Relaxed surfaces of Ta2AlC (P63/mmc)

Miller indices refer to the conventional cell with roughly a = 3.1 Å, c = 13.9 Å. A slab's termination, or an adsorbate's site, needn't be the most stable one. Unless it was free, the lattice is the bulk crystal's, which may come from another functional.

A (0001) slab with Al beyond the crystal's formula (Al3C2Ta4), relaxed in r2SCAN:
9
Lattice="3.074 0 0 -1.537 2.6621 0 0 0 28.8208" pbc="T T F"
Al 1.537 0.887 7.445
Ta 0 1.775 9.67
C 0 0 10.922
Ta 1.537 0.887 12.181
Al 0 1.775 14.41
Ta 1.537 0.887 16.64
C 0 0 17.899
Ta 0 1.775 19.15
Al 1.537 0.887 21.375
